Relaxed surfaces of AgInZn3S5 (C2221)

Miller indices refer to the conventional cell with roughly a = 27.7 Å, b = 5.5 Å, c = 5.5 Å. A slab's termination, or an adsorbate's site, needn't be the most stable one. Unless it was free, the lattice is the bulk crystal's, which may come from another functional.

A (011) slab (12 Ag, 12 In, 60 S and 36 Zn atoms), relaxed in r2SCAN+rVV10:
120
Lattice="7.795 0 0 0 27.8414 0 0 0 24.202" pbc="T T F"
S 3.901 13.916 6.507
S 7.748 3.484 6.653
S 3.864 3.201 7.121
S 3.795 19.506 7.139
S 7.752 19.506 7.145
S 3.859 24.7 7.07
S 7.743 24.77 7.118
S 7.76 13.697 7.227
S 3.862 8.31 7.322
S 7.726 8.313 7.291
Zn 1.829 4.198 7.637
Zn 5.883 4.213 7.643
In 5.713 14.948 7.616
Ag 2.076 15.007 7.669
Zn 5.772 20.465 7.676
Zn 1.878 20.564 7.713
In 1.938 25.944 7.732
Ag 5.757 26.103 7.736
Zn 1.886 9.283 7.857
Zn 5.803 9.34 7.898
Ag 7.662 2.045 8.653
Ag 3.855 12.749 8.697
S 1.79 0.29 8.825
In 3.861 1.639 9.04
S 5.765 16.94 9.037
Zn 3.882 23.519 9.045
Zn 7.693 23.525 9.045
Zn 3.791 18.239 9.069
Zn 7.748 18.23 9.069
S 5.873 0.226 9.174
Zn 3.848 7.036 9.246
Zn 7.736 7.068 9.241
S 1.876 16.903 9.207
S 5.785 22.188 9.171
S 1.887 22.253 9.238
S 5.805 5.745 9.34
S 1.882 5.75 9.325
In 0.006 12.397 9.308
S 2.02 10.991 9.359
S 5.726 11.046 9.413
Ag 1.852 26.518 10.758
S 7.736 3.05 11.042
S 7.707 19.55 11.048
S 3.822 24.918 10.966
S 7.714 24.886 10.981
S 3.812 3.054 11.097
S 3.771 13.883 11.063
Ag 5.722 15.484 11.083
S 3.833 19.545 11.054
Zn 1.873 20.867 11.127
Zn 5.768 20.878 11.113
In 5.782 26.436 11.08
Zn 5.775 4.34 11.213
Zn 1.877 4.365 11.211
S 3.848 8.335 11.226
S 7.738 8.363 11.228
In 1.861 15.441 11.224
Zn 1.91 9.663 11.3
Zn 5.782 9.676 11.319
S 7.711 13.925 11.265
S 1.883 0.004 12.937
Zn 3.812 23.596 12.883
Zn 7.685 23.584 12.902
In 7.733 1.521 12.978
Zn 3.82 18.261 12.989
Zn 7.718 18.286 12.991
S 1.856 22.284 12.974
S 5.746 22.256 12.976
Ag 3.872 1.563 13.119
S 5.761 5.624 13.148
Zn 7.721 6.947 13.075
Zn 3.826 6.957 13.089
In 3.812 12.515 13.122
S 5.782 16.974 13.105
S 5.823 27.803 13.139
S 1.888 5.629 13.154
S 1.88 10.965 13.221
S 5.772 10.997 13.236
S 1.859 16.971 13.16
Ag 7.742 12.597 13.444
S 7.574 24.912 14.843
S 3.869 24.967 14.789
S 3.789 19.665 14.862
S 7.713 19.671 14.877
In 1.793 26.317 14.894
S 7.719 2.982 14.995
S 3.809 8.267 15.031
S 7.707 8.332 14.964
S 3.721 14.147 15.028
Zn 1.858 20.989 14.961
Zn 5.746 20.957 14.956
Zn 1.846 4.309 15.133
Zn 5.803 4.319 15.133
S 3.829 3.019 15.165
Zn 1.901 9.604 15.157
Zn 5.712 9.598 15.157
In 5.733 15.56 15.162
S 0.01 14.21 15.377
Ag 1.932 15.966 15.549
Ag 5.739 26.669 15.505
Zn 7.708 23.204 16.345
Zn 3.791 23.261 16.304
Ag 7.519 1.087 16.533
Zn 3.823 6.544 16.526
Zn 7.716 6.643 16.489
In 7.656 12.023 16.47
Ag 3.837 12.182 16.466
In 3.881 1.027 16.586
Zn 3.711 18.133 16.559
Zn 7.765 18.119 16.565
S 1.868 22.233 16.911
S 5.732 22.23 16.88
S 1.834 27.618 16.975
S 1.842 5.585 17.057
S 5.799 5.585 17.063
S 1.851 10.849 17.084
S 5.735 10.779 17.132
S 5.73 17.122 17.081
S 1.846 17.404 17.549
S 5.693 27.837 17.695

A (510) slab (6 Ag, 6 In, 30 S and 18 Zn atoms), relaxed in r2SCAN+rVV10 with the first 20 atoms held:
60
Lattice="5.4926 0 0 0 19.6211 0 0 0 24.6075" pbc="T T F"
S 1.345 12.687 11.124
Zn 2.746 10.816 11.197
Ag 2.746 14.747 11.203
Zn 2.746 6.994 11.298
S 1.396 8.903 11.265
S 1.373 16.84 11.311
S 1.351 5.114 11.4
In 2.746 18.884 11.414
S 1.402 1.332 11.539
Zn 2.746 3.238 11.466
Zn 0 8.85 13.142
S 4.148 10.756 13.068
S 4.097 6.974 13.207
In 0 12.826 13.193
S 4.142 3.185 13.342
Zn 0 5.095 13.31
S 4.119 14.869 13.296
Zn 0 1.273 13.411
Ag 0 16.963 13.404
S 4.091 19.023 13.483
S 1.316 1.314 6.831
S 1.406 16.611 7.171
S 1.39 12.769 7.294
S 1.296 8.952 7.393
S 1.205 5.23 7.508
Ag 2.31 18.868 7.69
Zn 2.42 14.715 7.845
In 2.369 3.111 7.92
Zn 2.398 10.862 7.876
Zn 2.375 7.1 8.023
Ag 0.445 1.178 9.176
Zn 0.038 12.771 9.161
S 4.247 14.703 9.198
In 0.054 16.841 9.185
Zn 0.027 8.972 9.331
S 4.15 10.861 9.325
S 4.142 7.055 9.442
S 4.184 18.902 9.379
Zn 5.449 5.123 9.48
S 4.148 3.188 9.585
S 1.402 8.901 15.022
Zn 2.703 6.966 15.128
S 1.396 5.033 15.166
S 1.437 12.808 15.228
S 1.403 1.227 15.282
Zn 2.774 3.116 15.277
Ag 3.191 10.911 15.432
In 2.801 14.869 15.423
S 1.5 17.007 15.41
Zn 2.784 18.938 15.446
Zn 5.121 4.988 16.585
Zn 5.145 1.227 16.731
In 5.116 8.978 16.688
Zn 5.166 16.995 16.762
Ag 5.057 12.841 16.918
S 3.952 6.858 17.099
S 4.042 3.136 17.215
S 4.136 18.941 17.314
S 4.152 15.099 17.436
S 4.062 10.775 17.777

A (401) slab (6 Ag, 6 In, 30 S and 18 Zn atoms), relaxed in r2SCAN+rVV10 with the first 22 atoms held:
60
Lattice="5.5311 0 0 -2.7655 17.733 0 0 0 27.1747" pbc="T T F"
S 4.135 0.117 11.351
Ag 0 2.176 11.512
S 4.132 4.253 11.622
Ag 0 6.33 11.732
S 4.135 8.389 11.893
Zn 0 10.243 12.143
S -1.369 12.116 12.443
Zn 0 13.998 12.678
S -1.397 15.853 12.992
Zn 0 17.717 13.242
S 1.396 1.854 13.552
In 2.766 3.909 13.643
S 1.399 5.954 13.778
In 2.766 8 13.913
S 1.396 10.055 14.004
Zn 2.766 11.925 14.314
S 1.369 13.789 14.564
Zn 2.766 15.644 14.878
S 1.397 17.526 15.113
Zn 0 1.666 15.413
S 4.135 3.52 15.663
Ag 0 5.579 15.824
S 3.67 0.607 6.89
S 4.257 4.85 7.567
Ag 5.074 2.457 7.743
Ag 2.651 17.051 7.728
S 4.151 8.679 8.067
Zn -0.318 6.704 8.391
S -1.456 12.435 8.566
Zn -0.338 10.487 8.849
In 2.895 0.495 9.203
S -1.345 16.144 9.257
S 1.403 2.46 9.426
Zn -0.28 14.127 9.372
In 2.833 4.476 9.498
S 1.505 6.581 9.734
Zn 2.812 8.48 9.939
S 1.419 10.368 10.283
Zn 2.805 12.234 10.508
S 1.443 14.125 10.829
Zn 2.772 16.06 11.117
S 4.115 7.737 15.957
S -1.334 11.65 16.143
Ag 0.342 9.557 16.269
Zn -0.036 13.568 16.46
S -1.362 15.456 16.728
Zn 0.026 17.357 17.045
S 1.42 1.485 17.27
Zn 2.814 3.378 17.623
In 2.391 11.313 17.733
S 1.54 5.285 17.797
Zn 2.394 15.3 18.133
In 2.896 7.368 18.152
S 1.231 13.357 18.42
S 1.347 9.332 18.554
Zn 5.189 1.301 18.695
S 1.314 17.073 18.951
Zn -0.309 5.118 19.151
S 4.175 3.13 19.467
S -1.004 7.094 19.869

A (310) slab (6 Ag, 6 In, 30 S and 18 Zn atoms), relaxed in r2SCAN+rVV10:
60
Lattice="5.4926 0 0 0 16.2055 0 0 0 29.4085" pbc="T T F"
S 1.6 4.431 7.085
Zn 2.401 2.712 8.234
S 1.396 0.674 8.262
S 3.888 6.963 8.342
In 0.022 5.052 8.748
Ag 5.46 8.59 8.939
S 1.336 13.267 9.293
Zn 2.452 15.242 9.326
S 4.256 3.031 9.571
Zn 0.06 1.174 10.068
S 1.532 9.662 10.319
Zn 2.546 11.721 10.295
In 2.862 7.472 10.546
S 4.192 15.559 10.748
S 1.2 5.718 10.929
Zn 0.088 13.739 11.2
Ag 2.614 3.718 11.329
S 4.252 11.867 11.754
S 1.416 1.565 11.988
Zn 0.059 9.925 12.155
S 4.121 8.159 12.588
Zn 2.811 16 12.606
Ag 5.478 6.056 13.104
S 1.456 14.124 13.095
S 4.013 4.085 13.451
Zn 2.805 12.285 13.585
In 0.039 2.2 13.921
S 1.424 10.425 13.994
S 4.201 0.162 14.427
Zn 2.804 8.585 14.476
Zn 0.058 14.547 14.933
S 1.454 6.764 14.981
S 4.171 12.706 15.415
In 2.786 4.726 15.488
Zn 0.058 10.847 15.823
S 1.267 2.841 15.957
Ag 2.732 0.87 16.304
S 4.202 9.007 16.314
Zn 0.064 7.131 16.803
S 1.375 14.972 16.82
Zn 2.805 13.206 17.254
S 4.162 5.361 17.421
S 1.505 11.265 17.655
Ag 5.36 3.208 18.079
Zn 2.834 9.393 18.209
S 3.946 1.208 18.479
S 1.445 7.573 18.66
In 0.115 15.66 18.862
Zn 5.292 11.41 19.113
S 4.278 13.47 19.09
Zn 2.806 5.752 19.34
S 1.509 3.894 19.837
Zn 5.199 7.889 20.083
S 4.083 9.864 20.115
Ag 2.713 14.541 20.469
In 2.768 1.874 20.661
S 4.142 6.252 21.146
S 1.142 16.168 21.066
Zn 5.148 4.214 21.174
S 4.347 2.495 22.324
